Relaxed point defects in La5Ir2Pt2 (Cmce)

Each is one defect in a periodic cell, named by the atoms that it adds and removes. Nearby atoms may have rearranged, and its site needn't be the most stable one. Unless it was free, the lattice is the bulk crystal's, which may come from another functional.

One La vacancy (Ir12La29Pt12), relaxed in r2SCAN:
53
Lattice="0 7.9329 -7.8396 7.5197 -11.8994 0 -7.5197 -11.8994 0" pbc="T T T"
Pt -3.085 -7.919 -7.771
La 0 -7.894 -7.753
Pt 3.085 -7.919 -7.771
Ir 0 -12.802 -6.776
Ir 0 -4.964 -6.83
Ir 0 2.882 -6.838
La -5.623 -6.436 -6.632
La 5.623 -6.436 -6.632
La -2.019 -10.536 -6.534
La 2.019 -10.536 -6.534
La -2.045 -2.552 -6.487
La 2.045 -2.552 -6.487
La -1.891 -14.635 -5.378
La 1.891 -14.635 -5.378
La -2.033 1.368 -5.261
La 2.033 1.368 -5.261
La -2.086 -6.485 -5.189
La 2.086 -6.485 -5.189
Ir 0 -1.03 -4.973
Ir 0 -8.946 -4.886
Ir 0 -16.972 -4.784
Pt -3.088 -12.044 -4.006
Pt 3.088 -12.044 -4.006
La 0 -11.933 -3.924
Pt -4.487 -7.933 -3.92
Pt 4.487 -7.933 -3.92
La 0 -3.933 -3.915
La 0 3.966 -3.92
Pt -3.088 -3.822 -3.833
Pt 3.088 -3.822 -3.833
Ir 0 1.106 -3.056
Ir 0 -6.92 -2.954
Ir 0 -14.836 -2.866
La -2.086 -9.381 -2.651
La 2.086 -9.381 -2.651
La -2.033 -17.234 -2.579
La 2.033 -17.234 -2.579
La -1.891 -1.231 -2.462
La 1.891 -1.231 -2.462
La -2.045 -13.314 -1.352
La 2.045 -13.314 -1.352
La -2.019 -5.329 -1.306
La 2.019 -5.329 -1.306
La -5.623 -9.43 -1.208
La 5.623 -9.43 -1.208
Ir 0 -3.064 -1.063
Ir 0 -18.747 -1.002
Ir 0 -10.902 -1.01
La 0 -7.971 -0.087
Pt -3.085 -7.947 -0.068
Pt 3.085 -7.947 -0.068
Pt -4.323 -11.899 0
Pt 4.323 -11.899 0

One Ir vacancy (Ir11La30Pt12), relaxed in r2SCAN:
53
Lattice="0 7.9329 -7.8396 7.5197 -11.8994 0 -7.5197 -11.8994 0" pbc="T T T"
La 0 -7.903 -7.789
Pt -4.456 -3.931 -7.803
Pt 4.456 -3.931 -7.803
Pt -3.07 0.009 -7.838
Pt 3.07 0.009 -7.838
Ir 0 -5.043 -6.886
Ir 0 -12.943 -6.755
Ir 0 2.924 -6.822
La -2.039 -10.49 -6.564
La 2.039 -10.49 -6.564
La -5.492 -6.57 -6.547
La 5.492 -6.57 -6.547
La -2.009 -2.565 -6.495
La 2.009 -2.565 -6.495
La -2.011 -14.535 -5.244
La 2.011 -14.535 -5.244
La -2.043 -6.542 -5.203
La 2.043 -6.542 -5.203
La -2.026 1.33 -5.213
La 2.026 1.33 -5.213
Ir 0 -16.921 -4.909
Ir 0 -8.932 -4.929
Ir 0 -1.044 -4.92
La 0 -11.789 -3.976
Pt -3.013 -11.958 -3.921
Pt 3.013 -11.958 -3.921
Pt -4.455 -7.965 -3.937
Pt 4.455 -7.965 -3.937
Pt -3.09 -3.958 -3.889
La 0 -3.982 -3.887
Pt 3.09 -3.958 -3.889
La 0 3.896 -3.944
Ir 0 -6.901 -2.912
Ir 0 1.028 -2.89
La -2.017 -17.317 -2.654
La 2.017 -17.317 -2.654
La -2.049 -9.303 -2.605
La 2.049 -9.303 -2.605
La -2.035 -1.385 -2.612
La 2.035 -1.385 -2.612
La -5.518 -9.291 -1.276
La 5.518 -9.291 -1.276
La -2.039 -5.327 -1.287
La 2.039 -5.327 -1.287
La -2.093 -13.147 -1.226
La 2.093 -13.147 -1.226
Ir 0 -10.911 -1.052
Ir 0 -18.75 -1.011
Ir 0 -2.935 -0.995
Pt -3.015 -15.802 -0.092
Pt 3.015 -15.802 -0.092
La 0 -7.917 -0.021
La 0 -0.015 -0.028

One Pt vacancy (Ir12La30Pt11), relaxed in r2SCAN:
53
Lattice="0 7.9329 -7.8396 7.5197 -11.8994 0 -7.5197 -11.8994 0" pbc="T T T"
Pt -3.079 -0.069 -7.797
La 0.003 -0.003 -7.822
Pt 3.068 -0.001 -7.822
Ir 0.048 -12.96 -6.828
Ir -0.03 -5.007 -6.832
Ir -0.005 2.928 -6.809
La 2.015 -10.534 -6.554
La 5.502 -6.572 -6.551
La -2.029 -10.501 -6.547
La -5.538 -6.614 -6.522
La -1.985 -2.607 -6.51
La 2.023 -2.614 -6.536
La -2.001 -14.492 -5.218
La 2.015 -14.446 -5.174
La -2.024 -6.585 -5.231
La 2.019 -6.581 -5.233
La -2.018 1.363 -5.212
La 2.013 1.357 -5.185
Ir 0.043 -16.891 -4.977
Ir -0.01 -8.962 -4.944
Ir 0.002 -1.06 -4.918
Pt -3.075 -11.898 -3.892
La -0.01 -11.858 -3.922
Pt 3.064 -11.871 -3.9
Pt -4.466 -7.933 -3.92
Pt 4.452 -7.933 -3.92
La 7.495 -7.933 -3.92
Pt -3.075 -3.968 -3.948
La -0.01 -4.007 -3.918
Pt 3.064 -3.995 -3.94
Ir 0.002 -14.806 -2.922
Ir -0.01 -6.904 -2.896
Ir 0.043 1.025 -2.863
La 2.013 -17.223 -2.655
La 2.015 -1.42 -2.666
La -2.018 -17.228 -2.627
La -2.024 -9.281 -2.609
La 2.019 -9.285 -2.606
La -2.001 -1.374 -2.621
La -1.985 -13.259 -1.33
La 2.023 -13.252 -1.304
La -5.538 -9.252 -1.318
La 5.502 -9.293 -1.288
La -2.029 -5.365 -1.292
La 2.015 -5.332 -1.286
Ir -0.005 -18.794 -1.031
Ir -0.03 -10.859 -1.008
Ir 0.048 -2.905 -1.011
La 0.003 -15.863 -0.017
Pt 3.068 -15.865 -0.017
Pt -3.079 -15.797 -0.042
La -7.505 -11.899 0
Pt 4.485 -11.899 0
